Crystal record: RbKTe (P4/nmm)

This crystal was derived from RbLiTe (P4/nmm; itself a constructed crystal) by replacing Li by K.

How was it computed?
Structure relaxed by r2SCAN in the program VASP. Also run on that structure: the hybrid HSE06 (VASP).

Computing times, on virtual CPUs of a shared AMD EPYC server
Method | k-points | One run
r2SCAN (VASP) | 5×5×3 | not given
r2SCAN+D3(BJ) (GPAW) | 5×5×3 | 2.5 min on 2 CPUs
Hartree-Fock (VASP) | 3×3×2 | not given
HSE06 (VASP) | 3×3×2 | not given
One run is the wall time to compute the 6-atom cell from scratch, at fixed geometry with those k-points, plus any analysis of its bands, orbitals and charges, which differs between methods.

Spin-orbit coupling is left out of the properties listed below, though the crystal holds Te. For the thermal conductivity, force constants were fitted to randomly displaced supercells, with k-meshes of their own, for the phonons' Boltzmann equation with three-phonon, four-phonon and isotope scattering. The crystal is perfect, ordered and at its 0 K volume, and conduction and scattering by electrons are left out. With r2SCAN or PBEsol, half of about 90 measured crystals came within a fifth and nine in ten within a factor of 2, not counting the softest and most anharmonic, for which no value is given. Heat that tunnels between modes is added, by Wigner's formula. Where no program gave Born charges under r2SCAN, PBEsol's were used, which in eleven tests changed a value by up to 4%. Where vibrations are sensitive to thermal motion, as here, PBEsol has typically come out a sixth too low. A random alloy can conduct several times less than an ordered one, and tens of times less if its masses differ widely.

Where are the atoms?
The crystal is tetragonal (P4/nmm). Its primitive cell in JSON:
{"lattice_angstrom": [[5.4173, 0.0, 0.0], [0.0, 5.4173, 0.0], [0.0, 0.0, 9.1226]], "species": ["K", "K", "Rb", "Rb", "Te", "Te"], "fractional": [[0.0, 0.0, 0.0], [0.5, 0.5, 0.0], [0.5, 0.0, 0.3628], [0.0, 0.5, 0.6372], [0.5, 0.0, 0.7614], [0.0, 0.5, 0.2386]]}

What is known of its stability?
At 0 K, r2SCAN finds no imaginary vibration at the zone centre.

What does the calculation predict?
Method | Band gap (eV) | Formation energy (eV/atom) | Volume per atom (Å³) | Mean lattice thermal conductivity at 300 K (W/(m K))
r2SCAN | 2.34 | −1.201 | 44.62 | 0.66
HSE06 | 2.62 | n/a | n/a | n/a

In r2SCAN the gap is direct; the valence edge is mainly Te p; the conduction edge is mainly Te s and Rb s. Hartree-Fock typically makes a semiconductor's gap 5.9 eV too wide. Hartree-Fock in the program VASP disagrees on the band gap, giving 7.89 eV. LDA+SOC in the program GPAW disagrees on the band gap, giving 1.34 eV.